Relaxed structures from a DFT study of interstitial H near the interface of amorphous Al2O3 on amorphous In3GaZn2O8

They can include metastable forms and reference structures, such as a clean host or a free molecule. Learned potentials proposed many of the starting structures, and made any amorphous part.

A periodic cell (Al52Ga10HIn30O158Zn20, charge +1), relaxed in HSE06:
271
Lattice="11 0 0 0 11 0 0 0 26.1985" pbc="T T T"
O 0.32 10.054 0.21
O 7.533 9.461 0.255
In 8.245 3.511 0.395
O 5.53 7.177 0.611
In 2.582 3.751 0.656
Zn 6.906 0.217 0.796
Zn 3.586 0.338 0.765
O 9.248 5.157 1.022
Ga 5.742 5.296 1.041
O 5.992 3.191 1.142
In 3.465 7.461 1.094
O 1.313 7.705 1.141
In 9.379 9.086 1.082
O 3.872 5.217 1.42
In 0.102 6.006 1.411
Zn 0.061 2.416 1.61
O 9.19 2.252 1.716
O 3.269 9.67 1.744
O 3.303 2.031 1.923
Zn 1.332 9.704 1.946
O 1.055 3.973 2.277
O 5.857 0.124 2.441
O 9.468 7.483 2.408
O 0.87 0.794 2.575
O 8.867 10.49 2.595
Zn 8.476 5.718 2.714
In 5.361 2.127 2.775
O 6.536 5.664 2.751
O 3.93 7.264 3.15
Zn 4.133 5.167 3.416
Ga 10.339 0.091 3.501
Ga 2.354 1.53 3.479
Zn 8.887 2.707 3.543
O 0.581 6.5 3.623
O 0.258 9.438 3.638
In 4.278 9.444 3.565
O 7.17 1.956 3.952
O 9.452 4.493 4.025
Ga 10.216 7.734 4.112
O 4.732 3.499 4.195
O 6.148 8.936 4.199
In 7.272 10.7 4.152
O 3.52 0.332 4.298
In 0.657 4.433 4.313
Zn 2.333 7.097 4.289
O 10.045 1.472 4.63
In 6.442 6.908 4.558
O 2.675 5.263 4.837
O 1.779 2.569 4.896
O 8.552 7.141 5.006
O 2.964 8.687 5.236
Zn 1.21 9.487 5.367
In 6.326 2.878 5.615
O 8.814 10.172 5.62
O 6.869 4.986 5.661
O 10.85 8.107 5.904
Zn 4.339 0.493 6.041
O 6.359 0.497 6.002
In 8.965 4.992 6.046
In 3.135 3.856 6.192
O 0.11 4.831 6.303
O 5.219 6.967 6.271
In 9.154 1.047 6.493
Zn 1.178 1.578 6.529
O 4.532 2.376 6.615
O 8.129 2.948 6.765
In 8.879 8.404 6.828
O 1.22 10.643 6.864
Zn 0.383 6.565 7.043
In 3.912 8.254 7.113
Zn 5.878 5.472 7.28
O 10.626 1.944 7.552
O 9.355 6.423 7.639
O 4.335 10.287 7.622
O 2.136 2.824 7.769
O 1.798 7.739 7.868
O 4.184 4.713 8.048
O 7.208 8.769 8.01
In 6.459 10.767 8.002
Ga 0.942 9.441 8.189
O 8.368 0.579 8.429
In 4.031 2.541 8.685
O 10.204 9.169 8.809
In 7.771 2.783 8.857
O 6.832 4.832 8.904
O 5.958 1.71 8.95
In 0.356 3.048 9.084
Zn 8.635 5.61 9.242
O 4.398 8.008 9.222
O 9.434 3.846 9.717
Zn 2.27 7.489 9.798
O 1.853 9.663 9.799
In 3.974 10.082 9.841
In 6.58 8.176 9.895
O 3.316 1.079 10.03
In 4.837 5.277 9.977
In 9.3 0.119 10.2
O 6.06 10.198 10.213
O 10.911 1.363 10.424
O 1.755 3.835 10.394
O 8.51 7.208 10.417
Ga 10.143 8.088 10.351
Zn 1.544 0.481 10.491
O 4.632 3.326 10.677
O 0.522 6.958 10.668
Zn 5.945 1.596 10.942
O 7.962 1.678 10.918
O 3.195 6.317 11.042
O 6.013 6.528 11.127
Ga 3.006 3.013 11.496
O 9.835 9.543 11.535
In 9.204 2.99 11.881
In 1.352 5.394 11.889
O 3.676 9.559 12.035
Zn 7.854 6.419 12.158
In 4.476 7.472 12.273
O 2.193 1.441 12.354
O 10.86 3.95 12.459
O 7.949 4.559 12.618
H 2.987 0.984 12.679
O 5.195 1.23 12.702
O 6.192 8.557 12.725
Zn 5.482 10.333 12.819
O 2.864 4.194 12.866
O 10.024 1.392 13.324
Ga 9.879 8.989 13.317
O 8.654 7.611 13.511
Ga 0.802 1.437 13.682
In 2.43 9.305 13.673
O 0.565 8.368 13.783
O 0.807 5.688 14.01
O 3.42 7.441 14.002
Ga 5.86 2.033 14.213
O 5.656 3.877 14.228
Al 10.937 4.203 14.187
Al 7.495 4.204 14.285
O 7.676 2.393 14.414
Zn 3.846 4.518 14.394
O 1.458 10.958 14.511
In 7.084 8.515 14.611
O 6.333 10.48 14.677
O 0.95 2.885 14.768
O 9.417 9.956 14.841
O 9.414 4.463 15.047
Al 0.677 7.073 14.998
In 9.098 1.088 15.233
O 7.255 5.679 15.367
O 3.047 9.328 15.71
O 5.222 1.573 15.934
O 4.037 5.752 15.947
O 10.145 7.246 15.895
Al 3.627 7.595 15.876
Al 8.938 5.936 15.971
O 5.602 7.666 15.954
O 1.897 6.854 16.21
Al 6.121 0.065 16.308
O 2.993 3.522 16.309
Al 9.735 8.97 16.321
Al 1.843 10.505 16.265
Al 5.758 5.845 16.423
Al 1.218 2.642 16.555
O 8.038 8.513 16.619
O 10.368 2.063 16.682
Al 2.35 5.178 16.724
O 7.798 0.416 16.797
O 2.043 1.126 16.867
O 0.286 9.713 16.91
Al 4.521 2.867 16.977
O 0.619 4.325 17.029
O 5.726 4.17 17.238
Al 9.763 3.576 17.407
O 5.467 9.84 17.391
O 8.869 5.152 17.549
Al 6.513 8.277 17.501
O 8.03 2.883 17.843
O 3.827 7.741 17.871
O 6.609 6.412 17.971
Al 7.25 4.448 18.134
O 2.578 10.249 18.193
Al 7.892 1.23 18.361
Al 4.069 9.393 18.356
O 4.182 2.025 18.462
O 2.513 5.306 18.469
Al 2.52 1.122 18.713
Al 0.815 9.625 18.658
O 1.404 2.58 18.762
Al 2.679 6.965 18.966
Al 1.073 4.38 19.105
O 6.442 0.615 19.168
O 10.192 3.503 19.193
O 1.301 8.01 19.159
O 6.783 8.553 19.251
O 10.129 9.109 19.253
O 9.316 0.888 19.358
O 0.783 0.218 19.539
Al 10.87 1.855 19.531
O 0.01 5.769 19.453
Al 7.181 6.824 19.702
O 7.473 4.763 19.881
Al 10.635 7.456 19.909
Al 5.047 1.56 19.978
Al 9.405 5.061 19.96
O 8.894 6.831 20.03
O 4.496 9.379 20.141
Al 6.343 10.01 20.298
Al 9.451 10.36 20.258
O 3.319 0.893 20.401
O 3.4 6.795 20.559
O 1.809 4.319 20.903
O 5.899 6.412 20.879
O 5.88 2.858 20.972
O 7.943 10.229 21.061
O 0.433 1.911 21.259
Al 6.101 4.659 21.335
Al 4.793 7.787 21.304
O 5.536 0.392 21.387
Al 0.934 0.198 21.456
O 2.05 9.832 21.545
Al 3.762 10.498 21.484
O 9.804 4.653 21.634
O 0.118 7.448 21.621
Al 2.908 5.51 21.652
O 10.389 10.417 21.724
O 6.131 8.82 21.957
Al 1.339 3.107 22.095
O 4.325 4.589 22.222
Al 6.479 1.703 22.306
Al 1.664 8.166 22.391
Al 0.07 5.772 22.523
O 3.587 8.282 22.586
O 8.136 2.309 22.695
Al 7.52 9.597 22.651
O 7.146 4.866 22.839
O 1.844 6.314 22.802
O 2.725 2.426 23.019
Al 8.789 4.116 22.986
O 0.598 4.056 23.333
O 3.945 10.927 23.29
O 0.982 0.423 23.423
Al 10.414 10.005 23.421
Al 4.11 3.405 23.523
O 8.938 8.913 23.461
O 6.994 0.097 23.559
O 5.551 2.389 23.692
O 9.771 5.9 23.76
Al 2.611 0.863 23.876
O 0.703 8.812 23.859
O 4.965 6.449 24.089
Al 6.509 5.772 24.241
Al 4.098 7.914 24.215
Al 8.515 1.513 24.257
Al 5.377 10.812 24.336
Al 9.202 7.393 24.41
O 9.799 0.322 24.556
O 9.315 3.363 24.605
O 7.508 7.129 24.835
O 5.341 9.109 24.809
Al 0.051 3.824 24.967
O 3.987 3.385 25.307
Al 0.496 0.587 25.354
O 2.773 8.048 25.35
O 2.313 0.6 25.549
O 7.434 1.787 25.649
Al 5.662 2.577 25.593
O 6.575 4.631 25.592
Al 0.972 8.404 25.62
O 5.162 0.757 25.829
O 10.215 7.774 25.794
Al 6.5 8.218 25.814
O 0.419 2.304 25.853
O 1.006 4.912 25.978

A periodic cell (Al52Ga10HIn30O158Zn20, net moment 1 μB), relaxed in HSE06:
271
Lattice="11 0 0 0 11 0 0 0 26.1985" pbc="T T T"
O 7.545 9.468 0.245
O 0.336 10.062 0.203
In 8.251 3.523 0.395
O 5.537 7.184 0.612
In 2.589 3.749 0.659
Zn 6.935 0.229 0.799
Zn 3.607 0.338 0.77
O 9.253 5.166 1.022
Ga 5.748 5.302 1.045
O 6 3.194 1.137
In 3.469 7.465 1.095
O 1.317 7.711 1.135
In 9.389 9.091 1.08
O 3.877 5.22 1.416
In 0.111 6.007 1.417
Zn 0.066 2.405 1.615
O 9.193 2.256 1.706
O 3.279 9.671 1.745
O 3.31 2.031 1.919
Zn 1.341 9.714 1.948
O 1.061 3.965 2.272
O 5.87 0.128 2.427
O 9.475 7.485 2.398
O 0.877 0.787 2.576
O 8.871 10.497 2.578
O 6.541 5.668 2.749
Zn 8.481 5.721 2.724
In 5.37 2.126 2.773
O 3.923 7.261 3.147
Zn 4.138 5.169 3.421
Ga 10.338 0.079 3.509
Ga 2.361 1.532 3.48
Zn 8.887 2.706 3.538
O 0.586 6.492 3.605
O 0.262 9.432 3.632
In 4.271 9.435 3.579
O 7.173 1.958 3.95
O 9.454 4.489 4.021
Ga 10.218 7.725 4.106
O 4.748 3.503 4.181
O 6.148 8.929 4.192
In 7.269 10.698 4.153
O 3.538 0.338 4.288
In 0.665 4.424 4.31
Zn 2.329 7.09 4.296
O 10.05 1.477 4.613
In 6.444 6.9 4.578
O 2.681 5.257 4.836
O 1.787 2.571 4.889
O 8.553 7.136 4.99
O 2.95 8.691 5.227
Zn 1.194 9.48 5.384
In 6.322 2.882 5.618
O 8.836 10.172 5.586
O 6.874 4.993 5.677
O 10.846 8.092 5.887
Zn 4.343 0.505 6.043
O 6.364 0.492 5.992
In 8.975 4.971 6.057
In 3.131 3.88 6.23
O 0.12 4.852 6.279
O 5.176 6.931 6.255
In 9.169 1.047 6.484
Zn 1.173 1.592 6.531
O 4.531 2.387 6.615
O 8.123 2.944 6.752
In 8.89 8.399 6.817
O 1.162 10.655 6.864
Zn 0.383 6.567 7.061
In 3.901 8.245 7.112
Zn 5.87 5.467 7.307
O 10.607 2.04 7.496
O 9.359 6.412 7.638
O 4.337 10.276 7.59
O 2.138 2.819 7.759
O 1.79 7.751 7.851
O 7.197 8.735 7.956
In 6.461 10.75 7.996
O 4.18 4.705 8.072
Ga 0.943 9.465 8.216
O 8.377 0.556 8.396
In 4.01 2.512 8.709
O 10.198 9.153 8.806
O 5.966 1.704 8.937
In 7.788 2.771 8.85
O 6.832 4.817 8.915
In 0.388 2.984 9.124
Zn 8.648 5.581 9.247
O 4.404 8.003 9.196
O 9.446 3.827 9.72
Zn 2.261 7.51 9.805
In 6.561 8.127 9.846
O 1.879 9.606 9.804
In 3.993 10.082 9.837
O 3.276 1.025 9.972
In 4.798 5.222 10.033
In 9.302 0.1 10.177
O 6.095 10.154 10.16
O 10.947 1.268 10.322
Ga 10.131 8.053 10.338
O 1.794 3.8 10.398
O 8.491 7.188 10.405
O 0.508 6.927 10.641
O 4.599 3.268 10.704
Zn 1.586 0.38 10.766
Zn 5.965 1.644 10.931
O 7.989 1.677 10.885
O 3.19 6.334 11.039
O 5.989 6.513 11.131
O 9.807 9.508 11.534
Ga 2.972 2.877 11.577
In 9.2 2.988 11.893
In 1.386 5.362 11.86
H 0.713 10.216 11.868
O 3.726 9.541 12.012
Zn 7.827 6.422 12.159
O 2.147 1.417 12.341
In 4.464 7.485 12.29
O 10.832 4.01 12.443
O 7.941 4.558 12.633
O 5.373 1.22 12.693
O 6.207 8.539 12.739
O 2.906 4.203 12.846
Zn 5.505 10.33 12.813
O 10.034 1.43 13.312
Ga 9.897 8.964 13.329
O 8.67 7.587 13.523
Ga 0.855 1.471 13.608
In 2.435 9.452 13.645
O 0.597 8.392 13.773
O 0.853 5.696 14.013
O 3.39 7.535 14.007
Ga 5.908 2.036 14.22
Al 10.945 4.233 14.17
O 5.675 3.879 14.265
Al 7.511 4.218 14.309
Zn 3.85 4.488 14.395
O 7.713 2.42 14.469
In 7.104 8.516 14.611
O 1.356 10.982 14.57
O 6.348 10.466 14.694
O 0.942 2.909 14.751
O 9.411 9.948 14.838
Al 0.727 7.097 14.976
O 9.439 4.496 15.066
In 9.152 1.093 15.217
O 7.269 5.698 15.382
O 3.046 9.385 15.721
O 5.254 1.58 15.944
O 4.043 5.78 15.922
O 10.186 7.267 15.885
Al 3.624 7.641 15.854
Al 8.959 5.976 15.973
O 5.609 7.687 15.961
O 1.911 6.882 16.228
Al 6.153 0.073 16.311
O 3.013 3.538 16.294
Al 9.752 8.978 16.32
Al 1.82 10.54 16.268
Al 5.757 5.866 16.416
Al 1.223 2.658 16.511
O 8.063 8.491 16.632
O 10.386 2.081 16.689
Al 2.376 5.201 16.713
O 7.834 0.42 16.798
O 2.049 1.158 16.89
O 0.28 9.738 16.939
Al 4.542 2.879 16.965
O 0.649 4.33 17.051
O 5.729 4.195 17.242
Al 9.775 3.599 17.394
O 5.49 9.86 17.406
Al 6.524 8.288 17.502
O 8.888 5.182 17.556
O 8.039 2.909 17.834
O 3.837 7.769 17.871
O 6.612 6.425 17.977
Al 7.26 4.477 18.124
O 2.582 10.28 18.221
Al 7.913 1.254 18.349
Al 4.073 9.421 18.346
O 4.2 2.05 18.462
O 2.537 5.323 18.464
Al 2.537 1.156 18.717
Al 0.825 9.646 18.675
O 1.424 2.597 18.817
Al 2.69 6.986 18.956
Al 1.089 4.396 19.086
O 6.463 0.641 19.166
O 10.197 3.521 19.188
O 1.313 8.028 19.169
O 6.798 8.567 19.255
O 10.141 9.123 19.276
O 9.323 0.916 19.368
Al 10.882 1.88 19.544
O 0.028 5.785 19.453
O 0.774 0.231 19.567
Al 7.195 6.838 19.701
O 7.482 4.779 19.878
Al 9.42 5.073 19.949
Al 10.648 7.47 19.912
Al 5.066 1.582 19.973
O 8.908 6.842 20.034
O 4.509 9.402 20.139
Al 6.358 10.032 20.286
Al 9.47 10.388 20.262
O 3.338 0.92 20.405
O 3.413 6.815 20.554
O 1.818 4.347 20.91
O 5.912 6.431 20.883
O 5.895 2.877 20.974
O 7.955 10.245 21.058
O 0.43 1.929 21.282
Al 6.118 4.677 21.329
Al 4.805 7.81 21.294
O 5.554 0.411 21.383
Al 0.937 0.216 21.469
Al 3.776 10.523 21.477
O 9.818 4.666 21.629
Al 2.922 5.532 21.649
O 0.13 7.461 21.626
O 2.063 9.855 21.555
O 10.392 10.435 21.741
O 6.14 8.837 21.96
Al 1.353 3.128 22.093
O 4.338 4.607 22.22
Al 6.492 1.72 22.304
Al 1.677 8.182 22.391
Al 0.086 5.783 22.518
O 3.6 8.292 22.585
Al 7.53 9.612 22.645
O 8.15 2.323 22.695
O 7.159 4.88 22.838
O 1.858 6.332 22.806
O 2.738 2.442 23.018
Al 8.806 4.135 22.984
O 0.611 4.072 23.337
O 3.961 10.943 23.287
O 0.998 0.437 23.435
Al 10.417 10.011 23.43
Al 4.123 3.422 23.52
O 8.943 8.921 23.461
O 7.007 0.109 23.557
O 5.564 2.406 23.69
O 9.777 5.909 23.752
Al 2.63 0.879 23.879
O 0.713 8.825 23.859
O 4.971 6.454 24.097
Al 6.517 5.779 24.241
Al 4.106 7.921 24.213
Al 8.531 1.528 24.255
Al 5.391 10.818 24.334
Al 9.207 7.401 24.407
O 9.809 0.332 24.56
O 9.329 3.374 24.603
O 7.515 7.136 24.835
O 5.349 9.116 24.808
Al 0.065 3.831 24.97
O 3.996 3.392 25.304
O 2.783 8.056 25.348
Al 0.516 0.595 25.351
O 2.334 0.612 25.552
O 7.446 1.798 25.644
Al 5.671 2.582 25.591
O 6.583 4.64 25.592
Al 0.982 8.412 25.62
O 5.175 0.764 25.824
O 10.222 7.786 25.785
Al 6.507 8.225 25.815
O 0.434 2.31 25.853
O 1.016 4.92 25.98

A periodic cell (Al52Ga10HIn30O158Zn20, charge -1), relaxed in HSE06:
271
Lattice="11 0 0 0 11 0 0 0 26.1985" pbc="T T T"
O 7.552 9.468 0.235
O 0.338 10.065 0.191
In 8.249 3.517 0.394
O 5.537 7.189 0.607
In 2.592 3.739 0.661
Zn 6.943 0.231 0.788
Zn 3.612 0.332 0.761
O 9.26 5.155 1.012
Ga 5.751 5.305 1.04
O 6.005 3.184 1.128
In 3.465 7.459 1.085
O 1.313 7.711 1.117
In 9.394 9.085 1.077
O 3.883 5.212 1.412
In 0.115 6.001 1.404
Zn 0.064 2.374 1.613
O 9.188 2.241 1.7
O 3.283 9.665 1.736
O 3.316 2.015 1.918
Zn 1.344 9.718 1.94
O 1.067 3.934 2.254
O 5.884 0.118 2.412
O 9.487 7.467 2.378
O 0.882 0.769 2.588
O 8.885 10.482 2.584
O 6.554 5.661 2.735
Zn 8.495 5.696 2.726
In 5.382 2.111 2.769
O 3.919 7.25 3.13
Zn 4.157 5.157 3.427
Ga 10.344 0.052 3.541
Ga 2.377 1.51 3.486
Zn 8.893 2.675 3.542
O 0.599 6.463 3.574
O 0.272 9.408 3.618
In 4.28 9.414 3.572
O 7.177 1.933 3.953
O 9.465 4.462 4.009
Ga 10.232 7.695 4.09
O 4.768 3.487 4.173
O 6.163 8.915 4.174
In 7.283 10.684 4.164
O 3.566 0.321 4.284
In 0.68 4.396 4.291
Zn 2.338 7.064 4.295
O 10.053 1.461 4.628
In 6.478 6.886 4.576
O 2.69 5.228 4.825
O 1.798 2.549 4.891
O 8.575 7.118 4.971
O 2.961 8.671 5.213
Zn 1.206 9.452 5.372
In 6.324 2.853 5.627
O 8.87 10.159 5.583
O 6.903 4.962 5.66
O 10.873 8.048 5.859
O 6.391 0.472 6.009
Zn 4.364 0.467 6.053
In 8.995 4.914 6.062
O 5.162 6.874 6.196
In 3.124 3.867 6.253
O 0.142 4.817 6.252
In 9.188 1.015 6.523
Zn 1.171 1.583 6.544
O 4.524 2.354 6.612
O 8.121 2.908 6.764
In 8.944 8.37 6.824
O 1.119 10.641 6.834
Zn 0.402 6.522 7.052
In 3.91 8.189 7.101
Zn 5.887 5.445 7.287
O 10.606 2.075 7.494
O 9.382 6.356 7.624
O 4.366 10.221 7.575
O 2.14 2.791 7.785
O 1.804 7.692 7.813
O 7.219 8.691 7.895
O 4.18 4.683 8.03
In 6.496 10.711 8.012
Ga 0.956 9.433 8.186
O 8.402 0.545 8.452
In 4.003 2.45 8.719
O 10.217 9.06 8.742
In 7.779 2.767 8.869
O 6.842 4.81 8.889
O 5.969 1.681 8.954
O 4.481 7.879 9.128
In 0.39 2.92 9.178
Zn 8.663 5.552 9.249
O 1.945 9.537 9.714
O 9.44 3.801 9.765
Zn 2.177 7.522 9.812
In 6.569 8.053 9.781
In 4.021 10.028 9.827
O 3.299 0.962 9.992
In 4.704 5.286 9.98
O 6.137 10.079 10.115
In 9.272 0.156 10.296
O 0.007 1.187 10.326
Ga 10.073 8.07 10.333
O 1.724 3.872 10.423
O 8.462 7.147 10.399
O 4.549 3.31 10.671
O 0.446 6.953 10.691
Zn 1.619 0.269 10.922
Zn 5.905 1.688 10.939
O 7.956 1.733 10.936
O 3.136 6.38 11.02
O 5.953 6.479 11.131
O 9.654 9.483 11.527
Ga 2.932 2.984 11.582
In 1.33 5.429 11.915
In 9.156 3.062 11.951
O 3.854 9.499 11.961
H 1.2 10.1 12.102
Zn 7.761 6.491 12.204
In 4.463 7.463 12.307
O 2.18 1.545 12.376
O 10.77 4.099 12.533
O 5.403 1.179 12.688
O 7.917 4.619 12.729
O 2.915 4.333 12.825
O 6.253 8.459 12.789
Zn 5.528 10.274 12.786
O 10.028 1.482 13.311
Ga 9.892 8.966 13.314
In 2.318 9.488 13.5
Ga 0.862 1.495 13.603
O 8.697 7.561 13.584
O 0.53 8.375 13.87
O 3.326 7.577 13.975
O 0.874 5.696 14.123
Ga 5.904 1.964 14.23
O 5.601 3.815 14.281
Al 7.37 4.204 14.335
Al 10.95 4.247 14.264
Zn 3.79 4.462 14.427
O 7.699 2.435 14.493
O 1.304 0.024 14.589
In 7.141 8.555 14.638
O 6.351 10.502 14.692
O 0.96 2.917 14.776
O 9.371 9.955 14.833
Al 0.703 7.111 15.059
In 9.175 1.107 15.218
O 9.529 4.447 15.321
O 7.262 5.648 15.441
O 3.037 9.419 15.67
Al 3.6 7.689 15.804
O 4.028 5.815 15.9
O 5.258 1.578 15.971
O 10.169 7.269 15.979
O 5.612 7.704 15.954
Al 8.939 5.992 16.051
Al 1.818 10.561 16.225
Al 6.162 0.079 16.322
O 3.029 3.559 16.291
O 1.916 6.928 16.286
Al 9.746 9 16.325
Al 5.724 5.896 16.441
Al 1.238 2.658 16.534
O 10.405 2.075 16.714
Al 2.385 5.23 16.714
O 8.053 8.511 16.655
O 7.846 0.429 16.798
O 2.086 1.163 16.89
O 0.278 9.762 16.93
Al 4.544 2.887 16.969
O 0.685 4.351 17.059
Al 9.77 3.656 17.285
O 5.699 4.222 17.264
O 5.491 9.876 17.414
Al 6.504 8.301 17.509
O 8.875 5.236 17.66
O 8.028 2.939 17.784
O 3.857 7.787 17.875
O 6.588 6.45 17.99
Al 7.242 4.49 18.133
O 2.583 10.291 18.236
Al 7.917 1.291 18.331
Al 4.07 9.437 18.345
O 4.2 2.068 18.469
O 2.555 5.336 18.467
Al 2.543 1.163 18.71
Al 0.827 9.664 18.657
O 1.434 2.608 18.794
Al 2.688 7.006 18.937
O 10.201 3.543 19.129
Al 1.082 4.412 19.051
O 6.468 0.672 19.16
O 1.312 8.05 19.166
O 6.792 8.586 19.262
O 10.135 9.143 19.262
O 9.313 0.946 19.363
O 0.039 5.811 19.441
Al 10.874 1.907 19.5
O 0.762 0.248 19.55
Al 7.19 6.858 19.706
O 7.455 4.789 19.885
Al 9.418 5.089 19.88
Al 10.643 7.49 19.898
Al 5.065 1.602 19.972
O 8.903 6.859 20.026
O 4.51 9.424 20.14
Al 9.469 10.413 20.246
Al 6.359 10.057 20.276
O 3.33 0.941 20.41
O 3.407 6.839 20.544
O 1.814 4.359 20.895
O 5.909 6.453 20.891
O 5.888 2.892 20.977
O 7.956 10.262 21.049
O 0.425 1.948 21.254
Al 6.119 4.693 21.321
Al 4.8 7.831 21.284
Al 0.934 0.237 21.441
O 5.553 0.428 21.375
O 2.06 9.872 21.546
Al 3.771 10.541 21.469
O 9.81 4.682 21.583
Al 2.917 5.545 21.627
O 0.121 7.484 21.614
O 10.392 10.454 21.727
O 6.134 8.856 21.963
Al 1.347 3.141 22.073
O 4.331 4.624 22.213
Al 6.493 1.734 22.299
Al 1.674 8.194 22.374
Al 0.074 5.794 22.477
O 3.595 8.3 22.582
Al 7.531 9.628 22.633
O 8.152 2.336 22.681
O 7.158 4.889 22.833
O 1.846 6.34 22.783
O 2.732 2.46 23.011
Al 8.816 4.16 22.959
O 0.591 4.078 23.317
O 3.96 10.956 23.278
O 0.996 0.456 23.423
O 8.943 8.932 23.446
Al 10.418 10.023 23.412
O 7.002 0.12 23.546
Al 4.12 3.437 23.512
O 5.563 2.421 23.683
O 9.761 5.918 23.715
O 0.715 8.839 23.847
Al 2.628 0.895 23.868
O 4.969 6.457 24.102
Al 8.544 1.553 24.243
Al 6.516 5.783 24.238
Al 4.105 7.925 24.206
Al 5.391 10.822 24.322
Al 9.203 7.409 24.385
O 9.809 0.341 24.545
O 9.328 3.385 24.589
O 7.514 7.142 24.825
O 5.346 9.122 24.805
Al 0.067 3.829 24.958
Al 0.517 0.596 25.335
O 3.993 3.394 25.298
O 2.78 8.058 25.338
O 2.337 0.618 25.541
O 7.449 1.801 25.628
Al 5.67 2.584 25.582
O 6.583 4.645 25.59
Al 0.979 8.417 25.606
O 5.177 0.767 25.812
O 0.428 2.308 25.844
O 10.221 7.789 25.764
Al 6.506 8.229 25.809
O 1.021 4.917 25.968
